Relaxed point defects in InSbS3 (Pnma)

Each is one defect in a periodic cell, named by the atoms that it adds and removes. Nearby atoms may have rearranged, and its site needn't be the most stable one. Unless it was free, the lattice is the bulk crystal's, which may come from another functional.

One interstitial Cu atom (CuIn12S36Sb12, charge -1), loosely relaxed in r2SCAN+rVV10:
61
Lattice="9.3254 -3.824 0 0 -11.4719 0 0 0 -13.2766" pbc="T T T"
S 6.182 -10.445 -13.027
S 6.136 -2.907 -13.008
In 1.416 -6.718 -12.768
In 1.406 -10.462 -12.654
In 1.49 -2.92 -12.734
S 9.293 -8.609 -11.807
S 9.239 -4.838 -11.807
S 9.267 -12.39 -11.723
Cu 6.146 -6.868 -11.141
Sb 4.264 -5.01 -10.966
Sb 4.083 -12.322 -10.906
Sb 4.265 -8.491 -10.886
S 2.69 -2.875 -10.386
S 2.559 -6.697 -10.302
S 2.266 -10.765 -10.134
S 7.481 -6.684 -9.458
S 7.644 -14.317 -9.425
S 7.534 -10.515 -9.411
Sb 0.085 -0.851 -9.203
Sb 9.054 -8.579 -8.764
Sb 9.132 -12.391 -8.657
S 4.778 -12.466 -8.177
S 4.729 -4.776 -8.175
S 4.713 -8.525 -8.143
In 6.147 -10.486 -7.194
In 6.232 -6.622 -7.128
In 6.271 -2.937 -7.135
S 1.504 -10.505 -6.905
S 1.506 -6.678 -6.877
S 1.538 -2.882 -6.893
S 7.913 -8.579 -6.466
S 7.91 -12.402 -6.416
S 7.971 -4.785 -6.418
In 3.275 -12.448 -6.102
In 3.234 -8.613 -6.062
In 3.252 -4.749 -6.07
S 4.686 -10.532 -5.123
S 4.673 -6.694 -5.076
S 4.705 -2.857 -5.107
Sb 0.234 -10.544 -4.735
Sb 0.279 -2.845 -4.701
Sb 0.309 -6.683 -4.619
S 1.806 -8.606 -3.898
S 1.841 -4.777 -3.881
S 1.804 -0.931 -3.932
S 6.351 -4.708 -2.869
S 6.399 -8.645 -2.847
S 6.331 -12.425 -2.689
Sb 4.881 -6.704 -2.165
Sb 4.848 -2.873 -1.864
Sb 4.85 -10.492 -1.836
S 9.324 -14.298 -1.555
S 9.307 -10.574 -1.618
S 0.134 -2.856 -1.632
In 7.917 -4.755 -0.793
In 7.954 -8.604 -0.734
In 7.795 -12.436 -0.525
S 3.122 -12.361 -0.095
S 3.187 -8.563 -0.069
S 3.214 -4.864 -0.11
S 6.348 -6.646 -0.045

One interstitial Cu atom (CuIn12S36Sb12, charge -3), loosely relaxed in r2SCAN+rVV10:
61
Lattice="9.3254 -3.824 0 0 -11.4719 0 0 0 -13.2766" pbc="T T T"
S 6.182 -10.546 -13.054
S 6.026 -6.589 -12.969
S 6.089 -2.952 -13.032
In 1.368 -10.504 -12.695
In 1.498 -6.65 -12.701
In 1.473 -2.887 -12.745
S 9.157 -4.784 -11.871
S 9.278 -12.398 -11.762
S 9.323 -8.577 -11.775
Sb 4.925 -4.782 -11.52
Sb 4.34 -8.613 -11.223
Sb 4.263 -12.448 -11.12
S 2.9 -6.75 -10.57
S 2.743 -10.491 -10.476
Cu 7.262 -4.798 -10.518
S 2.735 -2.77 -10.527
S 7.467 -14.261 -9.35
S 7.666 -10.464 -9.296
S 7.689 -6.716 -9.23
Sb 9.11 -12.435 -8.648
Sb 0.154 -4.876 -8.544
Sb 9.302 -4.905 -8.38
S 4.624 -12.353 -8.182
S 4.686 -8.583 -8.178
S 4.634 -4.781 -8.183
In 6.047 -2.843 -7.262
In 6.178 -10.475 -7.195
In 6.116 -6.66 -7.207
S 1.487 -2.832 -7.087
S 1.444 -6.668 -7.023
S 1.502 -10.507 -6.885
S 7.876 -12.427 -6.387
S 7.852 -4.765 -6.3
In 3.253 -4.81 -6.071
In 3.242 -12.426 -6.027
In 3.289 -8.634 -6.033
S 7.826 -8.579 -6.027
S 4.745 -10.542 -5.076
S 4.681 -6.699 -5.09
S 4.669 -2.884 -5.104
Sb 0.064 -6.612 -4.758
Sb 0.01 -2.894 -4.707
Sb 0.305 -10.489 -4.611
S 1.677 -4.742 -4.05
S 1.817 -8.571 -3.954
S 1.768 -0.964 -3.932
S 6.253 -4.788 -2.767
S 6.461 -12.478 -2.721
S 6.425 -8.579 -2.651
Sb 4.963 -10.523 -2
Sb 4.636 -6.639 -1.878
Sb 4.732 -2.905 -1.936
S 0.031 -10.509 -1.612
S 0.102 -6.754 -1.598
S 9.323 -6.749 -1.633
S 3.022 -4.801 -0.767
In 7.9 -4.812 -0.797
In 7.915 -12.397 -0.625
In 7.968 -8.716 -0.637
S 3.148 -12.388 -0.199
S 3.191 -8.646 -0.249

One interstitial Cu atom (CuIn12S36Sb12, charge -2, atomic moments summing to 0.5 μB), relaxed in r2SCAN+rVV10:
61
Lattice="9.3254 -3.824 0 0 -11.4719 0 0 0 -13.2766" pbc="T T T"
S 6.19 -10.459 -13.022
S 6.152 -2.912 -13.015
In 1.448 -10.442 -12.719
In 1.461 -6.699 -12.726
In 1.508 -2.899 -12.705
S 9.219 -4.772 -11.861
S 9.273 -12.401 -11.759
S 9.298 -8.604 -11.802
Cu 6.124 -6.8 -11.143
Sb 4.332 -8.542 -10.9
Sb 4.34 -4.976 -10.924
Sb 4.053 -12.316 -10.819
S 2.626 -6.732 -10.324
S 2.307 -10.655 -10.167
S 2.389 -2.65 -10.228
S 7.521 -6.722 -9.476
S 7.588 -14.306 -9.386
S 7.469 -10.519 -9.432
Sb 0.393 -0.948 -9.396
Sb 9.041 -8.617 -8.83
Sb 9.049 -12.443 -8.707
S 4.713 -12.444 -8.156
S 4.705 -8.527 -8.139
S 4.745 -4.797 -8.14
In 6.125 -10.481 -7.184
In 6.277 -6.63 -7.137
In 6.284 -2.941 -7.142
S 1.49 -10.505 -6.912
S 1.537 -6.679 -6.851
S 1.524 -2.884 -6.898
S 7.918 -8.598 -6.489
S 7.89 -12.386 -6.417
S 7.891 -4.789 -6.185
In 3.232 -12.45 -6.076
In 3.21 -8.619 -6.067
In 3.247 -4.766 -6.05
S 4.656 -10.535 -5.114
S 4.682 -6.721 -5.078
S 4.687 -2.851 -5.118
Sb 0.199 -10.555 -4.776
Sb 0.248 -2.853 -4.739
Sb 0.368 -6.69 -4.59
S 1.834 -8.614 -3.878
S 1.868 -4.779 -3.853
S 1.751 -0.936 -3.928
S 6.413 -8.661 -2.87
S 6.319 -4.712 -2.885
S 6.334 -12.436 -2.706
Sb 4.879 -6.725 -2.212
Sb 4.876 -10.505 -1.838
Sb 4.834 -2.876 -1.84
S 9.321 -14.304 -1.577
S 0.021 -6.756 -1.593
S 0.133 -2.856 -1.61
In 7.882 -4.766 -0.839
In 7.964 -8.622 -0.742
In 7.799 -12.438 -0.55
S 3.142 -12.366 -0.092
S 3.221 -8.568 -0.084
S 6.354 -6.697 -0.064
S 3.229 -4.823 -0.084

One interstitial Cu atom (CuIn12S36Sb12, atomic moments summing to 0.5 μB), loosely relaxed in r2SCAN+rVV10:
61
Lattice="9.3254 -3.824 0 0 -11.4719 0 0 0 -13.2766" pbc="T T T"
S 6.136 -10.502 -13.07
S 6.155 -2.866 -13.065
In 1.457 -10.467 -12.758
In 1.453 -6.688 -12.754
S 6.2 -6.706 -12.836
In 1.495 -2.846 -12.834
S 9.324 -12.396 -11.756
S 9.313 -8.533 -11.793
S 9.291 -4.807 -11.806
Sb 4.476 -8.558 -11.386
Sb 4.46 -4.769 -11.356
Sb 4.376 -12.403 -11.279
Cu 7.896 -6.646 -11.345
S 2.851 -10.496 -10.577
S 2.901 -6.668 -10.589
S 2.844 -2.861 -10.595
S 7.586 -14.343 -9.377
S 7.584 -10.482 -9.374
S 7.636 -6.689 -9.196
Sb 9.094 -12.408 -8.642
Sb 9.178 -8.638 -8.475
Sb 9.175 -4.706 -8.471
S 4.654 -12.399 -8.212
S 4.674 -8.575 -8.196
S 4.669 -4.755 -8.196
In 6.102 -10.501 -7.236
In 6.061 -6.666 -7.162
In 6.095 -2.836 -7.239
S 1.48 -10.517 -6.868
S 1.498 -6.686 -6.869
S 1.469 -2.86 -6.86
S 7.877 -12.406 -6.414
S 7.882 -8.613 -6.335
S 7.868 -4.732 -6.345
In 3.252 -12.427 -6.067
In 3.26 -8.624 -6.077
In 3.251 -4.765 -6.064
S 4.694 -10.531 -5.101
S 4.669 -6.699 -5.07
S 4.688 -2.865 -5.101
Sb 0.253 -10.506 -4.604
Sb 0.26 -6.687 -4.637
Sb 0.249 -2.859 -4.598
S 1.823 -8.599 -3.907
S 1.81 -4.766 -3.887
S 1.814 -0.94 -3.885
S 6.479 -12.423 -2.77
S 6.409 -8.574 -2.785
S 6.402 -4.793 -2.783
Sb 4.755 -6.689 -2.126
Sb 4.921 -10.509 -2.037
Sb 4.919 -2.859 -2.009
S 0.024 -10.505 -1.588
S 0.015 -6.696 -1.585
S 9.31 -6.697 -1.624
In 7.872 -8.615 -0.652
In 7.878 -4.766 -0.67
In 7.898 -12.419 -0.592
S 3.213 -12.401 -0.28
S 3.208 -8.571 -0.319
S 3.213 -4.776 -0.313

One interstitial Cu atom (CuIn12S36Sb12, charge +2, atomic moments summing to 0.8 μB), loosely relaxed in r2SCAN+rVV10:
61
Lattice="9.3254 -3.824 0 0 -11.4719 0 0 0 -13.2766" pbc="T T T"
S 6.083 -10.51 -13.077
S 6.077 -2.916 -13.087
S 6.148 -6.712 -13.035
In 1.416 -10.454 -12.759
In 1.41 -6.751 -12.77
In 1.426 -2.872 -12.807
S 9.262 -12.426 -11.751
S 9.183 -8.554 -11.786
S 9.18 -4.825 -11.793
Cu 7.796 -6.698 -11.405
Sb 4.345 -8.602 -11.312
Sb 4.331 -4.774 -11.312
Sb 4.334 -12.433 -11.249
S 2.783 -6.691 -10.551
S 2.783 -10.529 -10.534
S 2.768 -2.872 -10.547
S 7.632 -14.348 -9.35
S 7.638 -10.482 -9.349
S 7.724 -6.685 -9.24
Sb 9.135 -12.412 -8.607
Sb 9.24 -4.677 -8.455
Sb 9.249 -8.671 -8.442
S 4.696 -12.402 -8.217
S 4.712 -8.544 -8.164
S 4.718 -4.791 -8.157
In 6.141 -10.504 -7.222
In 6.135 -2.833 -7.222
In 6.127 -6.67 -7.12
S 1.498 -10.53 -6.84
S 1.525 -6.675 -6.837
S 1.505 -2.855 -6.842
S 7.905 -12.405 -6.389
S 7.898 -8.574 -6.343
S 7.894 -4.777 -6.349
In 3.286 -12.433 -6.074
In 3.266 -8.65 -6.072
In 3.251 -4.734 -6.065
S 4.709 -10.533 -5.104
S 4.714 -2.867 -5.098
S 4.648 -6.701 -5.027
Sb 0.297 -10.521 -4.57
Sb 0.3 -6.687 -4.592
Sb 0.313 -2.854 -4.553
S 1.847 -8.602 -3.875
S 1.869 -0.941 -3.85
S 1.857 -4.772 -3.844
S 6.444 -8.639 -2.858
S 6.442 -4.769 -2.863
S 6.408 -12.443 -2.763
Sb 4.92 -6.71 -2.308
Sb 4.859 -10.542 -2.028
Sb 4.862 -2.875 -2.042
S 9.311 -14.324 -1.585
S 9.297 -10.577 -1.59
S 9.276 -6.712 -1.616
In 7.85 -8.672 -0.701
In 7.852 -4.75 -0.707
In 7.81 -12.451 -0.563
S 3.171 -8.605 -0.272
S 3.106 -4.808 -0.254
S 3.132 -12.408 -0.243

One interstitial Ni atom (In12NiS36Sb12, charge +2, atomic moments summing to 1.7 μB), loosely relaxed in r2SCAN+rVV10:
61
Lattice="9.3254 -3.824 0 0 -11.4719 0 0 0 -13.2766" pbc="T T T"
In 1.605 -6.669 -13.176
S 6.067 -10.491 -13.064
S 6.108 -6.699 -13.098
S 6.055 -2.899 -13.05
In 1.458 -10.546 -12.771
In 1.472 -2.809 -12.766
S 9.304 -12.405 -11.778
S 9.324 -8.609 -11.798
S 0.004 -0.947 -11.731
Sb 4.434 -12.407 -11.315
Sb 4.341 -8.608 -11.251
Sb 4.365 -4.744 -11.267
Ni 0.443 -6.685 -10.689
S 2.862 -2.844 -10.551
S 2.842 -10.52 -10.547
S 2.72 -6.684 -10.511
S 7.592 -14.318 -9.369
S 7.754 -10.511 -9.436
S 7.598 -6.711 -9.373
Sb 9.095 -4.771 -8.637
Sb 9.168 -12.504 -8.422
Sb 9.159 -8.514 -8.424
S 4.72 -12.396 -8.204
S 4.709 -8.608 -8.216
S 4.642 -4.764 -8.235
In 6.111 -10.507 -7.179
In 6.101 -6.648 -7.245
In 6.106 -2.888 -7.237
S 1.494 -6.706 -6.865
S 1.481 -10.515 -6.833
S 1.476 -2.884 -6.824
S 7.867 -4.774 -6.409
S 7.835 -12.411 -6.337
S 7.825 -8.61 -6.342
In 3.27 -12.451 -6.077
In 3.265 -8.616 -6.07
In 3.259 -4.793 -6.07
S 4.669 -10.539 -5.079
S 4.691 -6.707 -5.115
S 4.687 -2.889 -5.102
Sb 0.279 -10.534 -4.574
Sb 0.275 -6.702 -4.621
Sb 0.282 -2.876 -4.554
S 1.826 -8.603 -3.869
S 1.837 -4.795 -3.865
S 1.835 -0.963 -3.858
S 6.452 -12.435 -2.779
S 6.468 -8.619 -2.821
S 6.498 -4.768 -2.792
Sb 4.893 -10.524 -2.103
Sb 4.961 -6.69 -2.115
Sb 4.907 -2.888 -2.106
S 9.201 -10.541 -1.641
S 9.272 -14.339 -1.525
S 9.317 -6.72 -1.54
In 7.797 -12.444 -0.555
In 7.816 -8.598 -0.59
In 7.862 -4.808 -0.539
S 3.209 -12.409 -0.27
S 3.191 -8.627 -0.276
S 3.207 -4.731 -0.285

One interstitial Ni atom (In12NiS36Sb12, charge +4, atomic moments summing to 1.7 μB), loosely relaxed in r2SCAN+rVV10:
61
Lattice="9.3254 -3.824 0 0 -11.4719 0 0 0 -13.2766" pbc="T T T"
S 6.101 -10.497 -13.106
S 6.082 -2.913 -13.118
In 1.547 -10.367 -12.888
In 1.512 -6.787 -12.86
S 6.27 -6.697 -12.865
In 1.493 -2.858 -12.883
S 0.001 -8.609 -11.8
S 9.149 -8.475 -11.758
S 9.133 -4.916 -11.755
Ni 7.881 -6.707 -11.385
Sb 4.303 -4.744 -11.273
Sb 4.316 -12.417 -11.202
Sb 4.322 -8.592 -11.176
S 2.736 -10.525 -10.534
S 2.738 -6.669 -10.544
S 2.738 -2.851 -10.542
S 7.664 -14.36 -9.351
S 7.671 -10.483 -9.348
S 7.782 -6.698 -9.232
Sb 9.148 -12.418 -8.623
Sb 9.303 -8.713 -8.386
Sb 9.29 -4.659 -8.424
S 4.692 -12.413 -8.249
S 4.715 -8.558 -8.193
S 4.724 -4.793 -8.192
In 6.151 -10.532 -7.234
In 6.165 -6.668 -7.205
In 6.148 -2.834 -7.237
S 1.446 -10.571 -6.856
S 1.488 -6.662 -6.856
S 1.487 -2.852 -6.852
S 7.909 -12.417 -6.398
S 7.886 -8.578 -6.334
S 7.906 -4.794 -6.337
In 3.223 -8.714 -6.152
In 3.298 -12.448 -6.079
In 3.23 -4.693 -6.13
S 4.695 -10.528 -5.139
S 4.63 -6.72 -5.135
S 4.716 -2.878 -5.127
Sb 0.271 -6.683 -4.56
Sb 0.259 -10.541 -4.538
Sb 0.309 -2.864 -4.54
S 1.841 -8.605 -3.938
S 1.872 -4.791 -3.882
S 1.859 -0.946 -3.868
S 6.445 -8.624 -2.906
S 6.45 -4.773 -2.921
S 6.433 -12.441 -2.792
Sb 4.851 -6.695 -2.647
Sb 4.885 -10.54 -2.057
Sb 4.89 -2.87 -2.082
S 9.293 -14.333 -1.587
S 9.293 -10.559 -1.596
S 9.28 -6.715 -1.637
In 7.824 -8.654 -0.725
In 7.824 -4.769 -0.724
In 7.788 -12.443 -0.544
S 3.275 -8.565 -0.261
S 3.124 -12.388 -0.234
S 3.11 -4.803 -0.246

One interstitial Ni atom (In12NiS36Sb12), loosely relaxed in r2SCAN+rVV10:
61
Lattice="9.3254 -3.824 0 0 -11.4719 0 0 0 -13.2766" pbc="T T T"
S 6.137 -10.589 -13.062
S 6.094 -2.82 -13.002
S 6.088 -7.025 -12.912
In 1.396 -10.535 -12.654
In 1.516 -6.74 -12.703
In 1.485 -2.93 -12.688
S 0.003 -8.593 -11.705
Ni 7.303 -5.811 -11.655
S 0.05 -4.845 -11.734
S 9.323 -4.871 -11.576
Sb 4.373 -12.446 -11.256
Sb 4.449 -8.679 -11.3
Sb 4.568 -4.802 -11.207
S 2.791 -10.58 -10.498
S 2.98 -6.732 -10.534
S 2.886 -2.898 -10.508
S 7.483 -6.583 -9.535
S 7.575 -14.299 -9.376
S 7.512 -10.503 -9.432
Sb 9.048 -8.581 -8.801
Sb 9.107 -12.374 -8.649
Sb 9.137 -4.726 -8.641
S 4.685 -12.397 -8.189
S 4.647 -8.581 -8.193
S 4.681 -4.747 -8.209
In 6.103 -10.469 -7.214
In 6.078 -6.67 -7.23
In 6.117 -2.836 -7.201
S 1.473 -10.494 -6.894
S 1.474 -6.652 -6.894
S 1.499 -2.844 -6.884
S 7.856 -8.522 -6.516
S 7.878 -12.381 -6.412
S 7.851 -4.783 -6.426
In 3.27 -12.446 -6.062
In 3.241 -8.589 -6.067
In 3.249 -4.772 -6.076
S 4.672 -10.516 -5.093
S 4.666 -6.694 -5.08
S 4.695 -2.891 -5.083
Sb 0.239 -10.514 -4.7
Sb 0.26 -6.669 -4.669
Sb 0.265 -2.857 -4.679
S 1.767 -8.59 -3.908
S 1.81 -4.762 -3.901
S 1.791 -0.933 -3.904
S 6.476 -12.474 -2.752
S 6.471 -8.64 -2.761
S 6.408 -4.843 -2.691
Sb 4.944 -10.562 -2.016
Sb 4.884 -6.75 -1.987
Sb 4.884 -2.878 -1.91
S 0.007 -10.564 -1.505
S 0.056 -6.756 -1.543
S 0.055 -2.931 -1.531
In 7.894 -12.455 -0.552
In 7.943 -8.688 -0.598
In 7.933 -4.819 -0.641
S 3.139 -12.456 -0.209
S 3.176 -8.694 -0.226
S 3.322 -4.836 -0.206

One interstitial Ni atom (In12NiS36Sb12, charge +1, atomic moments summing to 0.9 μB), loosely relaxed in r2SCAN+rVV10:
61
Lattice="9.3254 -3.824 0 0 -11.4719 0 0 0 -13.2766" pbc="T T T"
In 1.558 -6.685 -13.146
S 6.117 -6.683 -13.07
S 6.099 -10.501 -13.028
S 6.069 -2.902 -13.026
In 1.445 -10.547 -12.742
In 1.456 -2.811 -12.736
S 9.285 -12.527 -11.712
S 9.301 -8.488 -11.716
S 0.004 -0.945 -11.716
Sb 4.453 -12.407 -11.284
Sb 4.287 -8.566 -11.162
Sb 4.305 -4.789 -11.179
Ni 0.438 -6.682 -10.881
S 2.842 -10.534 -10.508
S 2.861 -2.826 -10.512
S 2.616 -6.683 -10.426
S 7.785 -10.511 -9.476
S 7.543 -14.355 -9.359
S 7.548 -6.684 -9.358
Sb 9.081 -4.778 -8.611
Sb 9.161 -12.501 -8.542
Sb 9.165 -8.522 -8.534
S 4.716 -12.391 -8.194
S 4.701 -8.611 -8.196
S 4.647 -4.769 -8.198
In 6.125 -10.513 -7.166
In 6.107 -6.667 -7.205
In 6.107 -2.869 -7.205
S 1.489 -6.707 -6.892
S 1.489 -10.529 -6.82
S 1.481 -2.868 -6.813
S 7.857 -12.399 -6.379
S 7.85 -8.632 -6.379
S 7.857 -4.772 -6.383
In 3.262 -12.436 -6.065
In 3.254 -8.628 -6.056
In 3.239 -4.787 -6.055
S 4.671 -10.534 -5.056
S 4.675 -6.71 -5.096
S 4.68 -2.882 -5.086
Sb 0.246 -6.713 -4.678
Sb 0.279 -10.526 -4.568
Sb 0.278 -2.87 -4.559
S 1.814 -8.594 -3.866
S 1.804 -4.806 -3.869
S 1.829 -0.956 -3.841
S 6.473 -8.607 -2.775
S 6.487 -4.772 -2.77
S 6.443 -12.443 -2.739
Sb 4.955 -6.69 -2.055
Sb 4.917 -10.517 -2.04
Sb 4.909 -2.894 -2.04
S 9.184 -10.533 -1.628
S 9.282 -14.341 -1.534
S 9.316 -6.709 -1.543
In 7.824 -12.455 -0.517
In 7.84 -8.584 -0.537
In 7.875 -4.799 -0.53
S 3.219 -12.409 -0.238
S 3.184 -8.616 -0.219
S 3.18 -4.748 -0.223

One interstitial Ni atom (In12NiS36Sb12, charge +3, atomic moments summing to 2.4 μB), loosely relaxed in r2SCAN+rVV10:
61
Lattice="9.3254 -3.824 0 0 -11.4719 0 0 0 -13.2766" pbc="T T T"
S 6.115 -10.485 -13.065
S 6.099 -2.918 -13.07
In 1.549 -2.865 -12.886
In 1.514 -10.401 -12.829
In 1.503 -6.781 -12.827
S 6.252 -6.705 -12.778
S 0.002 -8.6 -11.753
S 9.257 -8.484 -11.715
S 9.238 -4.892 -11.723
Ni 7.977 -6.696 -11.41
Sb 4.347 -4.763 -11.274
Sb 4.339 -12.421 -11.174
Sb 4.341 -8.601 -11.237
S 2.768 -6.672 -10.552
S 2.744 -10.542 -10.533
S 2.773 -2.859 -10.55
S 7.596 -14.347 -9.363
S 7.607 -10.491 -9.368
S 7.711 -6.691 -9.27
Sb 9.099 -12.416 -8.625
Sb 9.214 -4.66 -8.464
Sb 9.228 -8.711 -8.442
S 4.655 -12.408 -8.204
S 4.672 -8.556 -8.168
S 4.688 -4.792 -8.168
In 6.119 -10.517 -7.227
In 6.115 -6.675 -7.193
In 6.114 -2.838 -7.218
S 1.448 -10.56 -6.841
S 1.486 -6.672 -6.848
S 1.469 -2.847 -6.845
S 7.874 -12.414 -6.399
S 7.851 -8.573 -6.364
S 7.854 -4.793 -6.365
In 3.196 -8.702 -6.104
In 3.194 -4.699 -6.1
In 3.268 -12.444 -6.037
S 4.685 -10.521 -5.101
S 4.601 -6.716 -5.098
S 4.694 -2.886 -5.089
Sb 0.249 -10.54 -4.575
Sb 0.259 -6.69 -4.606
Sb 0.274 -2.858 -4.571
S 1.802 -8.61 -3.897
S 1.83 -4.778 -3.867
S 1.828 -0.952 -3.844
S 6.446 -4.789 -2.855
S 6.444 -12.438 -2.752
S 6.462 -8.601 -2.85
Sb 4.84 -6.701 -2.612
Sb 4.896 -10.534 -2.029
Sb 4.884 -2.865 -2.037
S 9.297 -10.54 -1.553
S 9.274 -6.71 -1.579
S 9.304 -14.353 -1.546
In 7.839 -8.647 -0.652
In 7.833 -4.769 -0.657
In 7.826 -12.444 -0.526
S 3.263 -8.579 -0.266
S 3.168 -4.82 -0.257
S 3.188 -12.383 -0.234

One interstitial Co atom (CoIn12S36Sb12, charge +3, atomic moments summing to 3.4 μB), loosely relaxed in r2SCAN+rVV10:
61
Lattice="9.3254 -3.824 0 0 -11.4719 0 0 0 -13.2766" pbc="T T T"
S 6.128 -10.489 -13.08
S 6.115 -2.908 -13.085
In 1.588 -2.877 -12.916
In 1.534 -10.402 -12.836
In 1.522 -6.776 -12.844
S 6.241 -6.701 -12.777
S 0.021 -8.595 -11.771
S 9.297 -8.507 -11.722
S 9.287 -4.848 -11.726
Co 8.037 -6.674 -11.485
Sb 4.361 -8.594 -11.254
Sb 4.36 -4.773 -11.294
Sb 4.348 -12.414 -11.177
S 2.789 -6.675 -10.564
S 2.776 -2.863 -10.577
S 2.771 -10.531 -10.538
S 7.594 -14.346 -9.38
S 7.59 -10.497 -9.388
S 7.687 -6.688 -9.32
Sb 9.099 -12.412 -8.65
Sb 9.205 -8.7 -8.479
Sb 9.189 -4.669 -8.479
S 4.645 -12.414 -8.217
S 4.669 -8.555 -8.186
S 4.686 -4.798 -8.177
In 6.109 -10.519 -7.24
In 6.124 -6.68 -7.206
In 6.108 -2.841 -7.232
S 1.437 -10.568 -6.865
S 1.481 -6.672 -6.87
S 1.46 -2.849 -6.866
S 7.869 -12.416 -6.424
S 7.847 -8.58 -6.382
S 7.844 -4.788 -6.373
In 3.19 -8.697 -6.123
In 3.188 -4.707 -6.108
In 3.258 -12.448 -6.05
S 4.672 -10.522 -5.115
S 4.602 -6.717 -5.108
S 4.688 -2.89 -5.1
Sb 0.243 -10.54 -4.591
Sb 0.261 -6.7 -4.628
Sb 0.269 -2.857 -4.603
S 1.807 -8.619 -3.918
S 1.816 -4.777 -3.882
S 1.82 -0.955 -3.861
S 6.466 -4.791 -2.863
S 6.46 -12.435 -2.772
S 6.482 -8.599 -2.846
Sb 4.855 -6.702 -2.618
Sb 4.905 -2.864 -2.061
Sb 4.904 -10.535 -2.048
S 9.324 -10.551 -1.578
S 0.003 -10.519 -1.565
S 9.262 -6.701 -1.56
In 7.846 -4.733 -0.657
In 7.866 -8.677 -0.646
In 7.849 -12.44 -0.549
S 3.283 -8.579 -0.281
S 3.198 -4.826 -0.282
S 3.208 -12.382 -0.247

One interstitial Co atom (CoIn12S36Sb12, charge +1, atomic moments summing to 1.9 μB), loosely relaxed in r2SCAN+rVV10:
61
Lattice="9.3254 -3.824 0 0 -11.4719 0 0 0 -13.2766" pbc="T T T"
S 6.097 -10.528 -12.988
S 6.191 -6.687 -12.967
S 6.18 -2.861 -12.976
In 1.449 -6.676 -12.702
In 1.452 -2.89 -12.673
In 1.457 -10.481 -12.648
Co 6.993 -4.767 -11.977
S 0.017 -8.584 -11.692
S 0.01 -4.772 -11.692
S 9.267 -4.772 -11.74
Sb 4.425 -12.411 -11.231
Sb 4.446 -8.59 -11.247
Sb 4.304 -4.771 -11.076
S 2.88 -10.504 -10.486
S 2.837 -6.714 -10.459
S 2.822 -2.834 -10.44
S 7.502 -14.365 -9.392
S 7.505 -10.515 -9.39
S 7.508 -6.664 -9.39
Sb 9.057 -12.413 -8.646
Sb 9.058 -8.607 -8.644
Sb 9.076 -4.771 -8.588
S 4.644 -12.407 -8.173
S 4.65 -8.594 -8.177
S 4.638 -4.764 -8.177
In 6.078 -10.505 -7.188
In 6.073 -6.694 -7.192
In 6.068 -2.844 -7.19
S 1.468 -10.528 -6.894
S 1.441 -6.7 -6.903
S 1.458 -2.872 -6.894
S 7.838 -12.433 -6.412
S 7.84 -8.591 -6.411
S 7.827 -4.772 -6.395
In 3.238 -8.614 -6.058
In 3.214 -4.802 -6.054
In 3.233 -12.441 -6.044
S 4.66 -10.531 -5.058
S 4.652 -6.703 -5.068
S 4.642 -2.894 -5.064
Sb 0.241 -10.518 -4.695
Sb 0.228 -6.704 -4.678
Sb 0.233 -2.889 -4.691
S 1.778 -8.596 -3.919
S 1.769 -4.797 -3.912
S 1.762 -0.964 -3.898
S 6.446 -4.781 -2.804
S 6.453 -12.439 -2.69
S 6.439 -8.596 -2.681
Sb 4.894 -10.524 -1.961
Sb 4.921 -2.886 -1.955
Sb 4.907 -6.689 -1.928
S 0.139 -10.416 -1.564
S 0.115 -2.994 -1.58
S 0.002 -6.7 -1.526
In 8.186 -4.787 -0.985
In 7.908 -12.422 -0.52
In 7.899 -8.63 -0.517
S 3.168 -12.433 -0.171
S 3.234 -8.565 -0.203
S 3.236 -4.775 -0.136

One interstitial Co atom (CoIn12S36Sb12, charge -1), loosely relaxed in r2SCAN+rVV10:
61
Lattice="9.3254 -3.824 0 0 -11.4719 0 0 0 -13.2766" pbc="T T T"
S 6.235 -10.518 -13.072
S 6.084 -2.887 -12.99
S 6.105 -6.674 -12.934
In 1.485 -6.865 -12.8
In 1.441 -2.688 -12.811
In 1.401 -10.514 -12.662
Co 2.609 -4.768 -11.972
S 9.299 -12.42 -11.719
S 0.179 -4.77 -11.665
S 9.274 -4.764 -11.703
Sb 4.361 -12.43 -11.242
Sb 4.369 -8.599 -11.207
Sb 4.852 -4.774 -11.116
S 2.796 -10.52 -10.472
S 2.981 -6.575 -10.478
S 2.96 -2.964 -10.492
S 7.501 -10.51 -9.395
S 7.496 -6.704 -9.367
S 7.506 -14.321 -9.349
Sb 9.069 -8.603 -8.699
Sb 9.065 -12.409 -8.602
Sb 9.05 -4.776 -8.62
S 4.614 -12.413 -8.173
S 4.608 -8.577 -8.174
S 4.639 -4.769 -8.125
In 6.054 -10.492 -7.222
In 6.059 -6.694 -7.155
In 6.045 -2.847 -7.171
S 1.421 -10.519 -6.856
S 1.417 -6.713 -6.872
S 1.43 -2.859 -6.9
S 7.816 -12.413 -6.396
S 7.834 -8.6 -6.406
S 7.825 -4.773 -6.395
In 3.194 -12.443 -6.048
In 3.186 -8.601 -6.047
In 3.198 -4.806 -6.032
S 4.644 -10.522 -5.093
S 4.612 -2.881 -5.056
S 4.621 -6.719 -5.042
Sb 0.163 -2.868 -4.706
Sb 0.208 -10.525 -4.604
Sb 0.159 -6.704 -4.642
S 1.745 -8.614 -3.882
S 1.688 -4.767 -3.937
S 1.743 -0.964 -3.889
S 6.59 -12.418 -2.804
S 6.637 -8.607 -2.754
S 6.34 -4.785 -2.698
Sb 5.149 -10.497 -2.141
Sb 4.762 -2.932 -1.878
Sb 4.794 -6.656 -1.828
S 0.079 -6.727 -1.577
S 9.273 -6.672 -1.551
S 9.321 -14.372 -1.519
S 3.156 -4.778 -0.81
In 7.898 -12.413 -0.608
In 7.837 -4.78 -0.57
In 7.995 -8.663 -0.535
S 3.189 -12.368 -0.211
S 3.216 -8.665 -0.188
